Relaxed crystal structures

Y3Si5ON9 (Pbcm), relaxed in r2SCANh:
{"group": "Pbcm", "cell": {"a": 4.964, "b": 16.122, "c": 10.643}, "sites": [["Y", "4d", 0.2963, 0.2038, 0.25], ["Y", "8e", 0.3372, 0.1, 0.5713], ["Si", "4c", 0.8175, 0.25, 0], ["Si", "4d", 0.2511, 0.83, 0.25], ["Si", "4d", 0.3901, 0.027, 0.25], ["Si", "8e", 0.1042, 0.5762, 0.1038], ["O", "4d", 0.0816, 0.3328, 0.25], ["N", "4a", 0, 0, 0], ["N", "4d", 0.0587, 0.0628, 0.25], ["N", "4d", 0.4041, 0.9242, 0.25], ["N", "8e", 0.0229, 0.1705, 0.056], ["N", "8e", 0.3893, 0.7176, 0.621], ["N", "8e", 0.4471, 0.5676, 0.1204]]}

Y2SiO5 (P21/c), relaxed in r2SCANh:
{"group": "P2_1/c", "cell": {"a": 9.033, "b": 6.86, "c": 6.677, "beta": 106.13}, "sites": [["Y", "4e", 0.1237, 0.1392, 0.4379], ["Y", "4e", 0.5266, 0.6253, 0.2325], ["Si", "4e", 0.2004, 0.5882, 0.4724], ["O", "4e", 0.208, 0.4286, 0.6594], ["O", "4e", 0.1252, 0.4513, 0.2721], ["O", "4e", 0.3845, 0.635, 0.5078], ["O", "4e", 0.1039, 0.781, 0.4786], ["O", "4e", 0.3863, 0.3809, 0.06]]}

Y2O3 (C2/m), relaxed in r2SCANh:
{"group": "C2/m", "cell": {"a": 13.922, "b": 3.483, "c": 8.598, "beta": 100.19}, "sites": [["Y", "4i", 0.6353, 0, 0.4874], ["Y", "4i", 0.6906, 0, 0.1371], ["Y", "4i", 0.967, 0, 0.1866], ["O", "4i", 0.1276, 0, 0.2823], ["O", "4i", 0.8254, 0, 0.0302], ["O", "4i", 0.7933, 0, 0.3768], ["O", "4i", 0.4709, 0, 0.3431], ["O", "2b", 0, 0.5, 0]]}

Y2O3 (P-3m1), relaxed in r2SCANh:
{"group": "P-3m1", "cell": {"a": 3.649, "c": 5.835}, "sites": [["Y", "2d", "1/3", "2/3", 0.2492], ["O", "2d", "1/3", "2/3", 0.6468], ["O", "1a", 0, 0, 0]]}

Y2O3 (Pnma), relaxed in r2SCANh:
{"group": "Pnma", "cell": {"a": 5.964, "b": 3.309, "c": 12.903}, "sites": [["Y", "4c", 0.7595, 0.25, 0.5508], ["Y", "4c", 0.1822, 0.25, 0.198], ["O", "4c", 0.0256, 0.25, 0.3915], ["O", "4c", 0.3615, 0.25, 0.563], ["O", "4c", 0.1287, 0.25, 0.7807]]}

Y2O2(O2) (C2/m), relaxed in r2SCANh:
{"group": "C2/m", "cell": {"a": 6.684, "b": 3.742, "c": 6.18, "beta": 96.82}, "sites": [["Y", "4i", 0.3124, 0, 0.2706], ["O", "4i", 0.3524, 0, 0.6452], ["O", "4i", 0.9112, 0, 0.0586]]}

Y2O2(O2) (P21/c), relaxed in r2SCANh:
{"group": "P2_1/c", "cell": {"a": 6.198, "b": 3.487, "c": 6.725, "beta": 88.61}, "sites": [["Y", "4e", 0.2696, 0.1143, 0.3512], ["O", "4e", 0.6354, 0.1363, 0.3519], ["O", "4e", -0.0028, 0.115, 0.0909]]}

Y2O2(O2) (C2/m), relaxed in r2SCANh:
{"group": "C2/m", "cell": {"a": 5.817, "b": 4.127, "c": 6.204, "beta": 93.59}, "sites": [["Y", "4i", 0.3036, 0, 0.2681], ["O", "4i", 0.3143, 0, 0.6346], ["O", "4g", 0, 0.1775, 0]]}

Y6O8(O2) (C2/m), relaxed in r2SCANh:
{"group": "C2/m", "cell": {"a": 13.421, "b": 3.565, "c": 8.928, "beta": 97.91}, "sites": [["Y", "4i", 0.6364, 0, 0.4813], ["Y", "4i", 0.6889, 0, 0.1378], ["Y", "4i", 0.9559, 0, 0.2172], ["O", "4i", 0.1309, 0, 0.2955], ["O", "4i", 0.8298, 0, 0.0267], ["O", "4i", 0.8035, 0, 0.3684], ["O", "4i", 0.4742, 0, 0.3579], ["O", "4i", 0.5125, 0, 0.081]]}
